Relaxed structures: I-42d AgAlS2(101) on Pm-3m SrZrO3(110)

3 cells of AgAlS2(101) on 4 of SrZrO3(110), with [13-1] along [1-12]; the film is strained by −0.4% and −3.3% in the plane and +2.3% along its normal. The learned potential PET-MAD placed the film on the substrate, for up to three pairs of terminations. DFT then relaxed up to 6 Å on each side of the interface, with the rest of the substrate held and the rest of the film rigid, and the same atoms of each slab alone.

The interface (24 Ag, 24 Al, 84 O, 48 S, 28 Sr and 28 Zr atoms), relaxed in r2SCAN+rVV10:
236
Lattice="8.2797 5.8546 0 -8.2797 5.8546 0 0 0 53.76" pbc="T T F"
O -6.205 4.827 7.036
O -2.065 4.827 7.036
O 2.075 4.827 7.036
O 6.214 4.827 7.036
O 0.002 2.68 7.745
O -4.138 8.534 7.745
O 0.002 8.534 7.745
O 4.142 8.534 7.745
Sr 0.002 0.119 7.893
Zr -2.068 3.133 7.948
Zr 2.072 3.133 7.948
Sr -4.138 5.974 7.893
Sr 0.002 5.974 7.893
Sr 4.141 5.974 7.893
Zr -2.068 8.988 7.948
Zr 2.072 8.988 7.948
O -6.208 7.019 9.107
O -2.069 7.019 9.107
O 2.071 7.019 9.107
O 6.211 7.019 9.107
O -2.071 4.005 9.708
O 2.069 4.005 9.708
O -2.071 9.86 9.708
O 2.069 9.86 9.708
O -4.139 5.761 10.826
O 0 5.761 10.826
O 4.14 5.761 10.826
Zr -6.21 5.888 10.785
Zr -2.07 5.888 10.785
Zr 2.07 5.888 10.785
Zr 6.21 5.888 10.785
O 0.001 11.615 10.826
Sr -4.14 3.079 10.991
Sr 0 3.079 10.991
Sr 4.14 3.079 10.991
Sr 0 8.934 10.991
O -2.07 1.464 12.301
O 2.07 1.464 12.301
O -6.21 4.391 12.301
O -2.07 4.391 12.301
O 2.07 4.391 12.301
O 6.21 4.391 12.301
O -2.07 7.318 12.301
O 2.07 7.318 12.301
Sr 0 0 13.765
O -4.14 2.927 13.765
Zr -2.07 2.927 13.765
O 0 2.927 13.765
Zr 2.07 2.927 13.765
O 4.14 2.927 13.765
Sr -4.14 5.855 13.765
Sr 0 5.855 13.765
Sr 4.14 5.855 13.765
Zr -2.07 8.782 13.765
O 0 8.782 13.765
Zr 2.07 8.782 13.765
O -2.07 1.464 15.229
O 2.07 1.464 15.229
O -6.21 4.391 15.229
O -2.07 4.391 15.229
O 2.07 4.391 15.229
O 6.21 4.391 15.229
O -2.07 7.318 15.229
O 2.07 7.318 15.229
O 0 0 16.692
Sr -4.14 2.927 16.692
Sr 0 2.927 16.692
Sr 4.14 2.927 16.692
Zr -6.21 5.855 16.692
O -4.14 5.855 16.692
Zr -2.07 5.855 16.692
O 0 5.855 16.692
Zr 2.07 5.855 16.692
O 4.14 5.855 16.692
Zr 6.21 5.855 16.692
Sr 0 8.782 16.692
O -2.07 1.464 18.156
O 2.07 1.464 18.156
O -6.21 4.391 18.156
O -2.07 4.391 18.156
O 2.07 4.391 18.156
O 6.21 4.391 18.156
O -2.07 7.318 18.156
O 2.07 7.318 18.156
Sr 0 0 19.62
O -4.14 2.927 19.62
Zr -2.07 2.927 19.62
O 0 2.927 19.62
Zr 2.07 2.927 19.62
O 4.14 2.927 19.62
Sr -4.14 5.855 19.62
Sr 0 5.855 19.62
Sr 4.14 5.855 19.62
Zr -2.07 8.782 19.62
O 0 8.782 19.62
Zr 2.07 8.782 19.62
O -2.07 1.464 21.083
O 2.07 1.464 21.083
O -6.21 4.391 21.083
O -2.07 4.391 21.083
O 2.07 4.391 21.083
O 6.21 4.391 21.083
O -2.07 7.318 21.083
O 2.07 7.318 21.083
Sr -0.057 3.001 22.515
Sr 4.138 3.074 22.471
O -4.157 5.736 22.482
O 4.148 5.755 22.497
Zr -6.215 5.857 22.523
Zr -2.071 5.853 22.544
Zr 6.205 5.856 22.537
Sr 0.023 8.821 22.456
O 0.007 0.129 22.556
Sr -4.111 2.966 22.578
O 0 5.923 22.568
Zr 2.084 5.856 22.592
O 1.962 4.053 23.707
O -1.939 9.925 23.669
O -2.052 4.143 23.795
O 1.969 10.007 23.875
O 6.136 7.098 24.189
O -2.238 6.909 24.303
O 2.212 6.916 24.341
O -6.104 7.019 24.277
O -0.04 8.248 24.947
O 4.214 3.074 25.06
Sr -4.17 5.624 25.104
Sr 0.017 0.238 25.218
O 0.01 2.87 25.237
O 4.06 8.814 25.226
Sr -0.08 5.732 25.295
Zr -2.022 8.787 25.301
Zr 2.151 2.993 25.363
Zr -2.124 2.971 25.507
Sr 4.36 5.835 25.542
Zr 1.917 8.74 25.46
O -1.542 10.462 26.336
O 2.443 4.668 26.445
O -2.336 4.704 26.611
O 1.077 10.109 26.668
S 6.286 7.22 27.494
S -4.673 6.685 27.686
Al -0.376 10.175 27.681
S 0.978 6.808 27.797
Al -3.238 4.903 28.123
Al 2.086 4.89 28.137
S -1.826 8.576 28.377
S 0.927 2.997 28.453
S 3.575 9.083 28.556
Al -6.256 7.047 29.23
Al 4.858 7.374 29.195
Al -0.586 7.043 29.382
S 3.755 5.388 29.528
S 0.447 11.305 29.497
S -1.888 5.291 29.844
Ag -3.261 9.193 30.414
Ag 2.037 9.589 30.512
Ag -0.432 3.304 30.561
S -2.303 1.702 31.147
S -5.107 7.53 31.114
S 0.572 7.575 31.214
Ag 2.285 5.687 31.585
Ag -3.456 5.746 31.771
Ag 7.631 5.676 31.758
S -4.84 3.808 32.648
S -2.09 9.636 32.62
S 0.773 3.875 32.678
Al 2.09 2.101 33.041
Al -0.67 7.955 33.041
Al 4.85 7.955 33.041
S -7.365 6.159 33.695
S -1.846 6.159 33.695
S 3.674 6.159 33.695
Al -0.668 4.362 34.351
Al 4.851 4.362 34.351
Al 2.092 10.217 34.351
S -2.062 2.652 34.733
S 3.458 2.652 34.733
S 0.698 8.507 34.733
Ag -0.641 0.76 35.639
Ag -3.401 6.615 35.639
Ag 2.118 6.615 35.639
S -5.048 4.782 36.247
S 0.472 4.782 36.247
S 5.992 4.782 36.247
Ag -3.404 2.95 36.855
Ag 2.116 2.95 36.855
Ag -0.644 8.804 36.855
S 0.701 1.054 37.761
S -2.059 6.908 37.761
S 3.461 6.908 37.761
Al -6.19 5.196 38.144
Al -0.67 5.196 38.144
Al 4.85 5.196 38.144
S -1.846 3.399 38.799
S 3.674 3.399 38.799
S 0.914 9.253 38.799
Al -0.668 1.603 39.454
Al -3.428 7.457 39.454
Al 2.091 7.457 39.454
S -4.822 5.747 39.837
S 0.698 5.747 39.837
S 6.218 5.747 39.837
Ag -3.401 3.855 40.743
Ag 2.118 3.855 40.743
Ag -0.642 9.709 40.743
S 0.472 2.022 41.35
S -2.288 7.877 41.35
S 3.232 7.877 41.35
Ag -6.166 6.02 41.947
Ag -0.646 6.02 41.947
Ag 4.873 6.02 41.947
S -2.075 4.151 42.883
S 3.444 4.151 42.883
S 0.684 10.006 42.883
Al -0.683 2.433 43.235
Al -3.443 8.287 43.235
Al 2.077 8.287 43.235
S -4.596 6.466 43.895
S 0.924 6.466 43.895
S 6.443 6.466 43.895
Al -3.38 4.713 44.672
Al 2.14 4.713 44.672
Al -0.62 10.568 44.672
S 0.813 2.864 44.872
S -1.946 8.719 44.872
S 3.573 8.719 44.872
Ag -6.473 6.466 45.525
Ag -0.953 6.466 45.525
Ag 4.567 6.466 45.525
Ag -0.927 3.701 46.23
Ag 4.592 3.701 46.23
Ag 1.833 9.555 46.23
S -2.687 5.171 46.728
S 2.833 5.171 46.728
S 0.073 11.026 46.728

The strained slab of I-42d AgAlS2(101) alone (24 Ag, 24 Al and 48 S atoms), relaxed in r2SCAN+rVV10:
96
Lattice="8.2797 5.8546 0 -8.2797 5.8546 0 0 0 33.6" pbc="T T F"
S -4.754 6.554 7.226
S 0.766 6.554 7.226
S 6.287 6.553 7.226
S 0.845 2.929 8.01
S -1.913 8.782 8.01
S 3.606 8.783 8.01
Al -3.779 4.915 8.219
Al 1.741 4.915 8.219
Al -1.018 10.769 8.219
Al -6.177 7.115 8.818
Al -0.657 7.114 8.818
Al 4.863 7.114 8.818
S -7.463 5.294 9.365
S -1.944 5.294 9.365
S 3.577 5.294 9.365
Ag -0.456 3.333 10.121
Ag -3.215 9.187 10.12
Ag 2.305 9.187 10.121
S -2.324 1.697 10.766
S -5.083 7.552 10.767
S 0.436 7.551 10.767
Ag -3.427 5.727 11.354
Ag 2.093 5.727 11.354
Ag 7.613 5.727 11.354
S -4.812 3.801 12.305
S 0.708 3.801 12.305
S -2.052 9.656 12.305
Al 2.081 2.072 12.679
Al -0.679 7.927 12.679
Al 4.841 7.927 12.679
S -7.374 6.13 13.334
S -1.854 6.13 13.334
S 3.666 6.13 13.334
Al -0.677 4.334 13.989
Al 4.843 4.334 13.989
Al 2.083 10.188 13.989
S -2.07 2.624 14.372
S 3.45 2.624 14.372
S 0.69 8.478 14.372
Ag -0.65 0.731 15.278
Ag -3.41 6.586 15.278
Ag 2.11 6.586 15.278
S -5.056 4.753 15.885
S 0.464 4.753 15.885
S 5.983 4.753 15.885
Ag -3.413 2.921 16.494
Ag 2.107 2.921 16.494
Ag -0.653 8.775 16.494
S 0.692 1.025 17.4
S -2.068 6.88 17.4
S 3.452 6.88 17.4
Al -6.198 5.167 17.783
Al -0.679 5.167 17.783
Al 4.841 5.167 17.783
S -1.854 3.37 18.437
S 3.666 3.37 18.437
S 0.906 9.225 18.437
Al -0.677 1.574 19.093
Al -3.437 7.428 19.093
Al 2.083 7.428 19.093
S -4.83 5.718 19.475
S 0.69 5.718 19.475
S 6.209 5.718 19.475
Ag -3.41 3.826 20.382
Ag 2.11 3.826 20.382
Ag -0.65 9.681 20.382
S 0.464 1.993 20.989
S -2.296 7.848 20.989
S 3.224 7.848 20.989
Ag -6.175 5.991 21.586
Ag -0.655 5.991 21.586
Ag 4.865 5.991 21.586
S -2.084 4.122 22.522
S 3.436 4.122 22.522
S 0.676 9.977 22.522
Al -0.692 2.404 22.873
Al -3.452 8.258 22.873
Al 2.068 8.258 22.873
S -4.605 6.437 23.534
S 0.915 6.437 23.534
S 6.435 6.437 23.534
Al -3.389 4.684 24.31
Al 2.131 4.684 24.31
Al -0.629 10.539 24.31
S 0.805 2.835 24.51
S -1.955 8.69 24.51
S 3.565 8.69 24.51
Ag -6.481 6.438 25.164
Ag -0.961 6.438 25.164
Ag 4.558 6.438 25.164
Ag -0.936 3.672 25.869
Ag 4.584 3.672 25.869
Ag 1.824 9.527 25.869
S -2.695 5.142 26.367
S 2.824 5.142 26.367
S 0.065 10.997 26.367

The interface (24 Ag, 24 Al, 84 O, 48 S, 28 Sr and 28 Zr atoms), relaxed in r2SCAN+rVV10:
236
Lattice="8.2797 5.8546 0 -8.2797 5.8546 0 0 0 53.76" pbc="T T F"
O -6.205 4.827 6.954
O -2.065 4.827 6.954
O 2.075 4.827 6.954
O 6.214 4.827 6.954
O 0.002 2.68 7.662
O -4.138 8.534 7.662
O 0.002 8.534 7.662
O 4.142 8.534 7.662
Sr 0.002 0.119 7.811
Sr -4.138 5.974 7.811
Sr 0.002 5.974 7.811
Sr 4.141 5.974 7.811
Zr -2.068 3.133 7.866
Zr 2.072 3.133 7.866
Zr -2.068 8.988 7.866
Zr 2.072 8.988 7.866
O -6.208 7.019 9.025
O -2.069 7.019 9.025
O 2.071 7.019 9.025
O 6.211 7.019 9.025
O -2.071 4.005 9.626
O 2.069 4.005 9.626
O -2.071 9.86 9.626
O 2.069 9.86 9.626
O -4.139 5.761 10.744
O 0 5.761 10.744
O 4.14 5.761 10.744
Zr -6.21 5.888 10.703
Zr -2.07 5.888 10.703
Zr 2.07 5.888 10.703
Zr 6.21 5.888 10.703
O 0.001 11.615 10.744
Sr -4.14 3.079 10.909
Sr 0 3.079 10.909
Sr 4.14 3.079 10.909
Sr 0 8.934 10.909
O -2.07 1.464 12.219
O 2.07 1.464 12.219
O -6.21 4.391 12.219
O -2.07 4.391 12.219
O 2.07 4.391 12.219
O 6.21 4.391 12.219
O -2.07 7.318 12.219
O 2.07 7.318 12.219
Sr 0 0 13.683
O -4.14 2.927 13.683
Zr -2.07 2.927 13.683
O 0 2.927 13.683
Zr 2.07 2.927 13.683
O 4.14 2.927 13.683
Sr -4.14 5.855 13.683
Sr 0 5.855 13.683
Sr 4.14 5.855 13.683
Zr -2.07 8.782 13.683
O 0 8.782 13.683
Zr 2.07 8.782 13.683
O -2.07 1.464 15.146
O 2.07 1.464 15.146
O -6.21 4.391 15.146
O -2.07 4.391 15.146
O 2.07 4.391 15.146
O 6.21 4.391 15.146
O -2.07 7.318 15.146
O 2.07 7.318 15.146
O 0 0 16.61
Sr -4.14 2.927 16.61
Sr 0 2.927 16.61
Sr 4.14 2.927 16.61
Zr -6.21 5.855 16.61
O -4.14 5.855 16.61
Zr -2.07 5.855 16.61
O 0 5.855 16.61
Zr 2.07 5.855 16.61
O 4.14 5.855 16.61
Zr 6.21 5.855 16.61
Sr 0 8.782 16.61
O -2.07 1.464 18.074
O 2.07 1.464 18.074
O -6.21 4.391 18.074
O -2.07 4.391 18.074
O 2.07 4.391 18.074
O 6.21 4.391 18.074
O -2.07 7.318 18.074
O 2.07 7.318 18.074
Sr 0 0 19.537
O -4.14 2.927 19.537
Zr -2.07 2.927 19.537
O 0 2.927 19.537
Zr 2.07 2.927 19.537
O 4.14 2.927 19.537
Sr -4.14 5.855 19.537
Sr 0 5.855 19.537
Sr 4.14 5.855 19.537
Zr -2.07 8.782 19.537
O 0 8.782 19.537
Zr 2.07 8.782 19.537
O -2.07 1.464 21.001
O 2.07 1.464 21.001
O -6.21 4.391 21.001
O -2.07 4.391 21.001
O 2.07 4.391 21.001
O 6.21 4.391 21.001
O -2.07 7.318 21.001
O 2.07 7.318 21.001
Sr -4.114 2.997 22.325
Sr 4.091 3.031 22.311
Sr 0.033 8.927 22.321
Sr -0.013 3.032 22.358
O -0.001 5.801 22.396
O -0.003 11.608 22.411
Zr -6.217 5.858 22.5
O -4.133 5.911 22.488
Zr -2.057 5.86 22.504
Zr 2.059 5.859 22.508
O 4.133 5.866 22.469
Zr 6.211 5.859 22.481
O -2.127 9.856 23.485
O -2.1 4.001 23.628
O 1.974 4.007 23.602
O 2.24 9.856 23.569
O 6.264 6.953 24.236
O -1.973 6.796 24.324
O -6.346 6.891 24.253
O 2.048 6.896 24.276
O -4.14 8.462 24.876
O -0.012 8.762 24.938
Zr -2.081 8.798 25.111
Zr -2.093 2.992 25.342
Zr 2.137 2.964 25.282
Sr -4.196 5.796 25.27
O 4.127 8.557 25.34
Zr 2.026 8.853 25.262
O 0.019 2.799 25.411
Sr 0.072 5.757 25.444
Sr 4.197 5.951 25.425
Sr 8.209 5.858 25.49
O 6.067 4.488 26.313
O -6.302 4.703 26.258
O 2.298 4.608 26.353
O -2.052 4.68 26.445
S -4.845 7.317 27.8
S 6.224 7.252 27.773
Ag 4.822 3.483 27.904
S 0.99 7.379 27.864
Ag -0.688 3.599 28.016
Ag 1.67 9.877 28.321
Ag 2.635 5.403 28.422
Ag -3.006 5.594 28.426
Ag 7.706 5.692 28.923
S -4.312 3.576 29.491
S 1.171 3.532 29.573
S -1.54 9.307 29.582
Al -5.718 7.625 29.807
Al -0.072 7.597 29.802
Al 5.284 7.648 29.767
S -1.378 5.835 30.401
S 4.132 5.777 30.372
S -6.879 5.774 30.456
Al -0.273 4.032 31.201
Al 5.285 3.993 31.186
Al 2.574 9.813 31.187
S -1.653 2.288 31.535
S -4.395 8.137 31.561
S 1.186 8.113 31.607
Ag -0.162 0.427 32.424
Ag 2.681 6.208 32.398
Ag -2.88 6.26 32.403
S -4.62 4.478 33.066
S 0.9 4.478 33.066
S -1.86 10.332 33.066
Ag -2.976 2.645 33.675
Ag 2.543 2.645 33.675
Ag -0.216 8.5 33.675
S -7.151 6.604 34.581
S -1.631 6.604 34.581
S 3.888 6.604 34.581
Al -5.762 4.891 34.964
Al -0.242 4.891 34.964
Al 5.277 4.891 34.964
S -1.418 3.095 35.618
S 4.102 3.095 35.618
S 1.342 8.949 35.618
Al -0.241 1.298 36.274
Al -3.001 7.153 36.274
Al 2.519 7.153 36.274
S -4.394 5.443 36.656
S 1.126 5.443 36.656
S 6.646 5.443 36.656
Ag -2.974 3.55 37.562
Ag 2.546 3.55 37.562
Ag -0.214 9.405 37.562
S 0.9 1.718 38.17
S -1.86 7.572 38.17
S 3.66 7.572 38.17
Ag -5.736 5.74 38.779
Ag -0.216 5.74 38.779
Ag 5.303 5.74 38.779
S -1.631 3.844 39.684
S 3.888 3.844 39.684
S 1.128 9.699 39.684
Al -0.242 2.131 40.067
Al -3.002 7.986 40.067
Al 2.518 7.986 40.067
S -4.178 6.189 40.722
S 1.342 6.189 40.722
S 6.862 6.189 40.722
Al -3 4.393 41.377
Al 2.519 4.393 41.377
Al -0.241 10.248 41.377
S 1.126 2.683 41.76
S -1.634 8.537 41.76
S 3.886 8.537 41.76
Ag -5.78 6.612 42.685
Ag -0.26 6.612 42.685
Ag 5.26 6.612 42.685
S -1.88 4.771 43.288
S 3.639 4.771 43.288
S 0.879 10.626 43.288
Ag -0.031 3.115 43.945
Ag -2.79 8.969 43.945
Ag 2.729 8.969 43.945
S -1.518 1.168 44.672
S -4.278 7.023 44.672
S 1.242 7.023 44.672
Al -2.988 5.211 45.236
Al 2.531 5.211 45.236
Al -0.228 11.066 45.236
Al 2.153 1.556 45.799
Al -0.607 7.411 45.799
Al 4.913 7.411 45.799
S -4.243 3.545 46.045
S 1.276 3.545 46.045
S -1.484 9.4 46.045
S -7.086 5.78 46.822
S -1.566 5.78 46.822
S 3.954 5.78 46.822

The strained slab of I-42d AgAlS2(101) alone (24 Ag, 24 Al and 48 S atoms), relaxed in r2SCAN+rVV10:
96
Lattice="8.2797 5.8546 0 -8.2797 5.8546 0 0 0 33.6" pbc="T T F"
S -5.014 7.156 7.241
S 0.502 7.158 7.241
S 6.024 7.158 7.241
Ag -0.461 2.755 7.683
Ag -3.217 8.606 7.683
Ag 2.299 8.609 7.683
Ag -3.245 5.858 8.413
Ag 2.271 5.861 8.414
Ag 7.793 5.861 8.412
S -4.284 3.627 9.076
S 1.237 3.627 9.076
S -1.523 9.482 9.076
Al -5.714 7.638 9.289
Al -0.196 7.638 9.29
Al 5.325 7.638 9.289
S -6.922 5.884 10.069
S -1.402 5.884 10.07
S 4.117 5.884 10.069
Al -0.247 4.063 10.723
Al 5.272 4.063 10.723
Al 2.512 9.918 10.724
S -1.646 2.353 11.067
S -4.406 8.207 11.067
S 1.114 8.207 11.067
Ag -0.219 0.481 12.013
Ag -2.98 6.336 12.014
Ag 2.54 6.335 12.014
S -4.613 4.472 12.609
S 0.907 4.472 12.609
S -1.853 10.326 12.609
Ag -2.969 2.639 13.218
Ag 2.551 2.639 13.218
Ag -0.209 8.494 13.218
S -7.144 6.598 14.123
S -1.624 6.598 14.123
S 3.895 6.598 14.123
Al -5.755 4.885 14.507
Al -0.235 4.885 14.507
Al 5.285 4.885 14.507
S -1.411 3.089 15.161
S 4.109 3.089 15.161
S 1.349 8.943 15.161
Al -0.234 1.292 15.817
Al -2.993 7.147 15.817
Al 2.526 7.147 15.817
S -4.387 5.437 16.199
S 1.133 5.437 16.199
S 6.653 5.437 16.199
Ag -2.966 3.545 17.105
Ag 2.553 3.545 17.105
Ag -0.206 9.399 17.105
S 0.907 1.712 17.713
S -1.853 7.566 17.713
S 3.667 7.566 17.713
Ag -5.729 5.734 18.322
Ag -0.209 5.734 18.322
Ag 5.311 5.734 18.322
S -1.624 3.838 19.227
S 3.896 3.838 19.227
S 1.136 9.693 19.227
Al -0.235 2.125 19.61
Al -2.995 7.98 19.61
Al 2.525 7.98 19.61
S -4.171 6.183 20.265
S 1.349 6.183 20.265
S 6.869 6.183 20.265
Al -2.993 4.387 20.92
Al 2.526 4.387 20.92
Al -0.234 10.242 20.92
S 1.133 2.677 21.303
S -1.627 8.532 21.303
S 3.893 8.532 21.303
Ag -5.773 6.606 22.228
Ag -0.253 6.606 22.228
Ag 5.267 6.606 22.228
S -1.873 4.765 22.831
S 3.646 4.765 22.831
S 0.887 10.62 22.831
Ag -0.023 3.109 23.488
Ag -2.783 8.963 23.488
Ag 2.736 8.963 23.488
S -1.511 1.162 24.215
S -4.271 7.017 24.215
S 1.249 7.017 24.215
Al -2.981 5.205 24.778
Al 2.539 5.205 24.778
Al -0.221 11.06 24.778
Al 2.16 1.55 25.342
Al -0.6 7.405 25.342
Al 4.92 7.405 25.342
S -4.236 3.54 25.587
S 1.283 3.539 25.587
S -1.476 9.394 25.587
S -7.079 5.774 26.365
S -1.559 5.774 26.365
S 3.961 5.774 26.365
